Relaxed structures: Pnma IrGe(001) on Fm-3m Au(100)

3 cells of IrGe(001) on 7 of Au(100), with [1-10] along [01-3]; the film is strained by +2.9% and −2.9% in the plane and +0.2% along its normal. The learned potential PET-MAD placed the film on the substrate, for up to three pairs of terminations. DFT then relaxed up to 6 Å on each side of the interface, with the rest of the substrate held and the rest of the film rigid, and the same atoms of each slab alone.

The interface (42 Au, 24 Ge and 24 Ir atoms), relaxed in r2SCAN+rVV10:
90
Lattice="2.9074 5.8147 0 -8.722 2.9074 0 0 0 38.4" pbc="T T F"
Au -1.451 1.448 7.566
Au -7.266 4.355 7.566
Au -4.358 4.355 7.566
Au -1.451 4.355 7.566
Au 1.456 4.355 7.566
Au -4.358 7.262 7.566
Au -1.451 7.262 7.566
Au -5.814 2.9 9.603
Au -2.906 2.9 9.603
Au 0.001 2.9 9.603
Au -5.814 5.807 9.603
Au -2.906 5.807 9.603
Au 0.001 5.807 9.603
Au -5.814 8.715 9.603
Au -4.354 1.457 11.671
Au -1.447 1.457 11.671
Au -7.262 4.364 11.671
Au -4.354 4.364 11.671
Au -1.447 4.364 11.671
Au 1.46 4.364 11.671
Au -4.354 7.271 11.671
Au -5.796 2.871 13.691
Au -0.028 2.952 13.687
Au -5.791 5.849 13.709
Au -0.017 5.844 13.712
Au 2.891 5.788 13.696
Au -2.925 2.944 13.751
Au -2.932 5.822 13.763
Au -7.294 4.366 15.545
Au -1.451 1.44 15.723
Au -4.451 1.49 15.807
Au -4.455 4.388 15.828
Au -1.404 4.394 15.755
Au 1.451 4.383 15.845
Au -4.406 7.278 15.935
Au -2.813 2.918 17.64
Au -8.489 3.313 17.752
Au -6.289 5.498 17.794
Au -0.118 5.868 17.831
Au -2.966 5.762 17.925
Au -5.733 2.686 18.193
Au -0.177 3.209 18.461
Ge 2.071 4.722 19.431
Ge -4.631 4.844 19.635
Ge -3.055 1.711 19.861
Ir -2.307 4.087 20.29
Ir -4.292 7.193 20.268
Ir -0.483 1.244 20.362
Ir 0.132 5.333 20.735
Ir -6.733 5.583 20.75
Ir -4.948 2.819 20.874
Ge -2.443 6.161 21.593
Ge -7.379 3.318 21.733
Ge -0.549 3.178 21.765
Ge -5.281 6.496 22.535
Ge -1.455 0.621 22.597
Ge -3.345 3.595 22.606
Ir 0.948 4.115 23.422
Ir -5.843 4.152 23.437
Ir -1.011 7.038 23.379
Ir -3.441 5.622 23.938
Ir -1.5 2.662 23.993
Ir -5.36 8.483 23.975
Ge -5.768 2.121 24.79
Ge 1.016 2.121 24.79
Ge -0.922 5.028 24.79
Ge -2.984 1.781 25.73
Ge -4.922 4.688 25.73
Ge 1.862 4.688 25.73
Ir -0.467 1.227 26.571
Ir -2.406 4.134 26.571
Ir -4.344 7.042 26.571
Ir -4.836 2.681 27.113
Ir -6.774 5.588 27.113
Ir 0.01 5.588 27.113
Ge -7.306 3.249 27.937
Ge -0.522 3.249 27.937
Ge -2.46 6.156 27.937
Ge -1.411 0.639 28.861
Ge -3.349 3.546 28.861
Ge -5.287 6.453 28.861
Ir -5.797 4.149 29.705
Ir 0.987 4.149 29.705
Ir -0.951 7.056 29.705
Ir -1.454 2.67 30.165
Ir -3.392 5.577 30.165
Ir -5.33 8.484 30.165
Ge -5.829 2.077 30.862
Ge 0.955 2.077 30.862
Ge -0.983 4.985 30.862

The strained slab of Pnma IrGe(001) alone (24 Ge and 24 Ir atoms), relaxed in r2SCAN+rVV10:
48
Lattice="2.9074 5.8147 0 -8.722 2.9074 0 0 0 25.6" pbc="T T F"
Ge 2.048 4.762 7.147
Ge -4.678 4.896 7.24
Ge -3.193 1.728 7.491
Ir -0.649 1.25 8.012
Ir -2.424 4.026 8.027
Ir -4.381 7.177 8.001
Ir 0.034 5.35 8.354
Ir -6.834 5.607 8.44
Ir -5.094 2.888 8.463
Ge -2.429 6.196 9.169
Ge -7.444 3.373 9.339
Ge -0.524 3.217 9.368
Ge -1.537 0.637 10.23
Ge -3.421 3.596 10.236
Ge -5.318 6.513 10.203
Ir -1.051 7.062 11.017
Ir 0.928 4.147 11.082
Ir -5.868 4.172 11.079
Ir -1.522 2.69 11.596
Ir -3.449 5.629 11.559
Ir -5.398 8.539 11.586
Ge -5.791 2.149 12.428
Ge 0.993 2.149 12.428
Ge -0.945 5.056 12.428
Ge -3.007 1.809 13.369
Ge -4.945 4.716 13.369
Ge 1.839 4.716 13.369
Ir -0.49 1.255 14.21
Ir -2.429 4.162 14.21
Ir -4.367 7.069 14.21
Ir -4.859 2.709 14.751
Ir -6.797 5.616 14.751
Ir -0.013 5.616 14.751
Ge -7.329 3.276 15.576
Ge -0.545 3.277 15.576
Ge -2.483 6.184 15.576
Ge -1.434 0.666 16.5
Ge -3.372 3.574 16.5
Ge -5.31 6.481 16.5
Ir -5.82 4.176 17.344
Ir 0.964 4.176 17.344
Ir -0.975 7.084 17.344
Ir -1.477 2.698 17.804
Ir -3.415 5.605 17.804
Ir -5.353 8.512 17.804
Ge -5.852 2.105 18.501
Ge 0.932 2.105 18.501
Ge -1.006 5.012 18.501
